Relaxed point defects in LiAg3Ta4O12 (R3)

Each is one defect in a periodic cell, named by the atoms that it adds and removes. Nearby atoms may have rearranged, and its site needn't be the most stable one. Unless it was free, the lattice is the bulk crystal's, which may come from another functional.

One O vacancy (Ag12Li4O47Ta16), relaxed in r2SCAN:
79
Lattice="10.919 0 0 -16.3785 9.4561 0 5.4595 -3.152 9.209" pbc="T T T"
Ta 0.037 0.004 0.129
Ta -2.68 4.734 0.119
Ta 5.425 -0.001 0.158
Ta 2.742 4.624 0.251
Ag -8.182 7.804 1.006
O 9.361 0.454 1.132
O 1.207 1.088 1.145
O 6.663 1.073 1.145
O -4.252 5.228 1.148
O -7 5.808 1.124
O -1.487 5.827 1.128
O -5.125 7.845 1.133
O 3.889 0.42 1.177
O 3.165 3.033 1.166
Ag -5.37 3.145 1.2
O -2.369 3.128 1.156
Ag -0.015 3.119 1.207
O 1.208 5.153 1.206
Ag -2.75 7.828 1.168
O -10.531 7.851 1.168
Ta 8.225 1.545 2.421
Ta -5.428 6.295 2.43
Ta 2.755 1.569 2.465
Ta -10.911 6.327 2.457
O 2.176 -0.02 3.426
O 7.705 -0.023 3.428
O -1.09 1.892 3.44
O -3.84 2.752 3.429
O 1.626 2.771 3.431
O -5.963 4.692 3.387
O -0.467 4.7 3.399
O -12.057 7.514 3.427
O -6.6 7.488 3.424
O 4.354 1.884 3.469
O -9.311 6.652 3.471
O -3.861 6.674 3.454
Li -2.725 4.644 3.98
Li -0.128 0.101 4.081
Li 5.652 0.108 4.114
Li -8.172 4.785 4.1
Ta 2.729 -1.484 4.598
Ta 8.216 -1.544 4.642
Ta -5.416 3.155 4.632
Ta 0 3.155 4.635
O -4.219 4.359 5.549
O -1.562 3.731 5.58
O -2.315 6.294 5.599
O 12.112 -1.094 5.713
O 6.627 -1.032 5.659
O 3.955 -0.457 5.668
O 9.436 -0.474 5.673
O 0.318 1.539 5.711
O 5.844 1.556 5.7
O 3.92 3.667 5.671
O 1.249 4.222 5.667
O -7.856 6.271 5.706
Ag -10.829 6.305 5.799
Ag -5.489 6.315 5.805
Ag 2.736 1.59 5.86
Ag -2.866 2.215 6.795
Ta -2.687 4.941 6.893
Ta 5.479 -0.006 7.024
Ta 10.929 -0.021 7.01
Ta 2.783 4.689 7.011
Ag 8.222 -1.656 8.036
O 10.591 -1.654 8.028
O 5.083 -1.648 7.988
O 1.559 0.479 8.041
O 4.291 1.1 8.04
O 2.369 3.105 8.02
O -1.203 5.165 8.033
O -9.392 5.77 8.039
O -3.918 5.807 8.022
Ag 2.732 -1.563 8.137
O 6.999 0.314 8.145
O -1.19 0.977 8.118
Ag -0.052 3.111 8.092
O -6.603 5.134 8.065
Ag -4.862 3.255 8.224
